Relaxed structures from a DFT study of these cases:
- Al (Fm-3m)
- pseudomorphic Al on Ir(111)

They can include metastable forms and reference structures, such as a clean host or a free molecule. Learned potentials proposed many of the starting structures, and made any amorphous part.

Whole layers (AlIr8, net moment 0.3 μB), relaxed in r2SCAN+rVV10 with the first 2 atoms held:
9
Lattice="2.7111 0 0 1.3555 2.3478 0 0 0 37.5" pbc="T T F"
Ir 1.355 0.783 2
Ir 2.711 1.565 4.214
Ir 4.065 2.347 6.407
Ir 1.353 0.781 8.63
Ir 2.708 1.563 10.845
Ir 4.062 2.345 13.058
Ir 1.351 0.78 15.25
Ir 2.706 1.562 17.511
Al 4.061 2.345 19.623

Whole layers (AlIr8), relaxed in r2SCAN+rVV10 with the first 2 atoms held:
9
Lattice="2.7111 0 0 1.3555 2.3478 0 0 0 37.5" pbc="T T F"
Ir 1.355 0.783 2
Ir 2.711 1.565 4.214
Ir 4.065 2.347 6.407
Ir 1.354 0.781 8.63
Ir 2.708 1.564 10.844
Ir 4.063 2.346 13.056
Ir 1.352 0.78 15.249
Ir 2.707 1.563 17.51
Al 1.352 0.78 19.6

Whole layers (AlIr8), relaxed in PBEsol with the first 2 atoms held:
9
Lattice="2.7085 0 0 1.3542 2.3456 0 0 0 37.4648" pbc="T T F"
Ir 1.354 0.782 1.998
Ir 2.708 1.564 4.21
Ir 0 0 6.401
Ir 1.355 0.782 8.621
Ir 2.71 1.565 10.833
Ir 0.001 0.001 13.043
Ir 1.356 0.783 15.236
Ir 2.71 1.565 17.486
Al 1.356 0.783 19.59

Whole layers (AlIr8), relaxed in rev-vdW-DF2 with the first 2 atoms held:
9
Lattice="2.7288 0 0 1.3644 2.3632 0 0 0 37.7456" pbc="T T F"
Ir 1.364 0.788 2.013
Ir 2.729 1.575 4.241
Ir 0.001 0 6.449
Ir 1.366 0.789 8.686
Ir 2.731 1.577 10.915
Ir 0.003 0.002 13.142
Ir 1.368 0.79 15.35
Ir 2.732 1.577 17.623
Al 1.368 0.789 19.73

Whole layers (AlIr8), relaxed in RPBE with the first 2 atoms held:
9
Lattice="2.7481 0 0 1.374 2.3799 0 0 0 38.0126" pbc="T T F"
Ir 1.374 0.793 2.027
Ir 2.748 1.587 4.271
Ir 4.122 2.38 6.493
Ir 1.373 0.793 8.745
Ir 2.746 1.586 10.99
Ir 4.12 2.379 13.231
Ir 1.372 0.792 15.454
Ir 2.745 1.585 17.744
Al 1.372 0.792 19.87

Whole layers (Al2Ir8), relaxed in r2SCAN+rVV10 with the first 2 atoms held:
10
Lattice="2.7111 0 0 1.3555 2.3478 0 0 0 37.5" pbc="T T F"
Ir 1.355 0.783 2
Ir 2.711 1.565 4.214
Ir 4.066 2.347 6.407
Ir 1.354 0.781 8.628
Ir 2.709 1.564 10.842
Ir 4.064 2.346 13.054
Ir 1.352 0.78 15.249
Ir 2.708 1.563 17.519
Al 1.354 0.782 19.533
Al 2.715 1.568 21.892

Whole layers (Al2Ir8), relaxed in r2SCAN+rVV10 with the first 2 atoms held:
10
Lattice="2.7111 0 0 1.3555 2.3478 0 0 0 37.5" pbc="T T F"
Ir 1.355 0.783 2
Ir 2.711 1.565 4.214
Ir 0.001 0.001 6.407
Ir 1.358 0.785 8.629
Ir 2.715 1.569 10.844
Ir 0.004 0.004 13.056
Ir 1.361 0.788 15.254
Ir 2.717 1.571 17.519
Al 1.361 0.788 19.528
Al 0.004 0.004 21.862

Whole layers (Al2Ir8), relaxed in PBEsol with the first 2 atoms held:
10
Lattice="2.7085 0 0 1.3542 2.3456 0 0 0 37.4648" pbc="T T F"
Ir 1.354 0.782 1.998
Ir 2.708 1.564 4.21
Ir 0 0.001 6.402
Ir 1.355 0.783 8.621
Ir 2.71 1.565 10.834
Ir 0.002 0.002 13.044
Ir 1.356 0.784 15.241
Ir 2.711 1.566 17.497
Al 1.356 0.784 19.518
Al 0.002 0.002 21.861

Whole layers (Al2Ir8), relaxed in rev-vdW-DF2 with the first 2 atoms held:
10
Lattice="2.7288 0 0 1.3644 2.3632 0 0 0 37.7456" pbc="T T F"
Ir 1.364 0.788 2.013
Ir 2.729 1.575 4.241
Ir 0.001 0.001 6.449
Ir 1.366 0.789 8.685
Ir 2.732 1.578 10.915
Ir 0.004 0.003 13.141
Ir 1.368 0.791 15.354
Ir 2.733 1.579 17.633
Al 1.369 0.792 19.652
Al 0.005 0.004 22.01

Whole layers (Al2Ir8), relaxed in RPBE with the first 2 atoms held:
10
Lattice="2.7481 0 0 1.374 2.3799 0 0 0 38.0126" pbc="T T F"
Ir 1.374 0.793 2.027
Ir 2.748 1.587 4.271
Ir 0.001 0.001 6.493
Ir 1.376 0.795 8.744
Ir 2.75 1.589 10.99
Ir 0.003 0.003 13.231
Ir 1.377 0.796 15.459
Ir 2.751 1.589 17.756
Al 1.377 0.796 19.793
Al 0.002 0.003 22.166

Whole layers (Al3Ir8), relaxed in r2SCAN+rVV10 with the first 2 atoms held:
11
Lattice="2.7111 0 0 1.3555 2.3478 0 0 0 37.5" pbc="T T F"
Ir 1.355 0.783 2
Ir 2.711 1.565 4.214
Ir 4.065 2.347 6.407
Ir 1.352 0.78 8.629
Ir 2.707 1.562 10.844
Ir 4.061 2.344 13.058
Ir 1.349 0.778 15.255
Ir 2.704 1.56 17.517
Al 1.349 0.777 19.538
Al 4.06 2.342 21.875
Al 1.348 0.777 24.282

Whole layers (Al3Ir8), relaxed in r2SCAN+rVV10 with the first 2 atoms held:
11
Lattice="2.7111 0 0 1.3555 2.3478 0 0 0 37.5" pbc="T T F"
Ir 1.355 0.783 2
Ir 2.711 1.565 4.214
Ir 2.711 0 6.408
Ir 1.355 0.782 8.629
Ir 2.709 1.564 10.844
Ir 4.065 2.347 13.058
Ir 1.353 0.781 15.254
Ir 2.709 1.564 17.521
Al 1.353 0.782 19.538
Al 2.71 0 21.858
Al 2.71 1.565 24.238

Whole layers (Al3Ir8), relaxed in PBEsol with the first 2 atoms held:
11
Lattice="2.7085 0 0 1.3542 2.3456 0 0 0 37.4648" pbc="T T F"
Ir 1.354 0.782 1.998
Ir 2.708 1.564 4.21
Ir 0 0 6.402
Ir 1.355 0.783 8.62
Ir 2.71 1.565 10.831
Ir 0.002 0.001 13.043
Ir 1.356 0.783 15.238
Ir 2.711 1.565 17.493
Al 1.356 0.783 19.527
Al 0.001 0.001 21.881
Al 2.71 1.565 24.304

Whole layers (Al3Ir8), relaxed in rev-vdW-DF2 with the first 2 atoms held:
11
Lattice="2.7288 0 0 1.3644 2.3632 0 0 0 37.7456" pbc="T T F"
Ir 1.364 0.788 2.013
Ir 2.729 1.575 4.241
Ir 0.001 0 6.449
Ir 1.366 0.788 8.684
Ir 2.731 1.576 10.914
Ir 0.002 0.001 13.142
Ir 1.367 0.789 15.352
Ir 2.731 1.577 17.631
Al 1.367 0.789 19.664
Al 0 0 22.028
Al 2.729 1.576 24.479

Whole layers (Al3Ir8), relaxed in RPBE with the first 2 atoms held:
11
Lattice="2.7481 0 0 1.374 2.3799 0 0 0 38.0126" pbc="T T F"
Ir 1.374 0.793 2.027
Ir 2.748 1.587 4.271
Ir 0.003 0.001 6.493
Ir 1.379 0.796 8.744
Ir 2.756 1.59 10.989
Ir 0.009 0.005 13.233
Ir 1.384 0.799 15.458
Ir 2.759 1.592 17.755
Al 1.385 0.799 19.802
Al 0.011 0.006 22.178
Al 2.758 1.592 24.626

Whole layers (AlIr8), relaxed in r2SCAN+rVV10 with the first 2 atoms held:
9
Lattice="2.7111 0 0 1.3555 2.3478 0 0 0 37.5" pbc="T T F"
Ir 1.355 0.783 2
Ir 2.711 1.565 4.214
Ir 4.064 2.346 6.409
Ir 1.35 0.779 8.633
Ir 2.704 1.561 10.843
Ir 4.057 2.343 13.046
Ir 1.345 0.776 15.312
Al 2.698 1.558 17.347
Ir 4.051 2.339 19.288

Whole layers (AlIr8), relaxed in r2SCAN+rVV10 with the first 2 atoms held:
9
Lattice="2.7111 0 0 1.3555 2.3478 0 0 0 37.5" pbc="T T F"
Ir 1.355 0.783 2
Ir 2.711 1.565 4.214
Ir 0.002 0.001 6.408
Ir 1.359 0.785 8.631
Ir 2.716 1.568 10.843
Ir 0.006 0.004 13.043
Ir 1.363 0.787 15.318
Al 2.719 1.57 17.354
Ir 1.364 0.788 19.287

Whole layers (AlIr8), relaxed in PBEsol with the first 2 atoms held:
9
Lattice="2.7085 0 0 1.3542 2.3456 0 0 0 37.4648" pbc="T T F"
Ir 1.354 0.782 1.998
Ir 2.708 1.564 4.21
Ir 4.062 2.345 6.403
Ir 1.353 0.781 8.623
Ir 2.707 1.563 10.831
Ir 4.061 2.344 13.034
Ir 1.352 0.781 15.291
Al 2.706 1.562 17.332
Ir 4.06 2.344 19.281

Whole layers (AlIr8), relaxed in rev-vdW-DF2 with the first 2 atoms held:
9
Lattice="2.7288 0 0 1.3644 2.3632 0 0 0 37.7456" pbc="T T F"
Ir 1.364 0.788 2.013
Ir 2.729 1.575 4.241
Ir 4.092 2.362 6.451
Ir 1.361 0.786 8.688
Ir 2.724 1.573 10.913
Ir 4.087 2.36 13.131
Ir 1.358 0.784 15.412
Al 2.721 1.571 17.451
Ir 4.085 2.359 19.402

Whole layers (AlIr8), relaxed in RPBE with the first 2 atoms held:
9
Lattice="2.7481 0 0 1.374 2.3799 0 0 0 38.0126" pbc="T T F"
Ir 1.374 0.793 2.027
Ir 2.748 1.587 4.271
Ir 4.121 2.379 6.495
Ir 1.371 0.792 8.748
Ir 2.745 1.585 10.988
Ir 4.118 2.377 13.221
Ir 1.369 0.79 15.52
Al 2.743 1.583 17.579
Ir 4.116 2.377 19.547
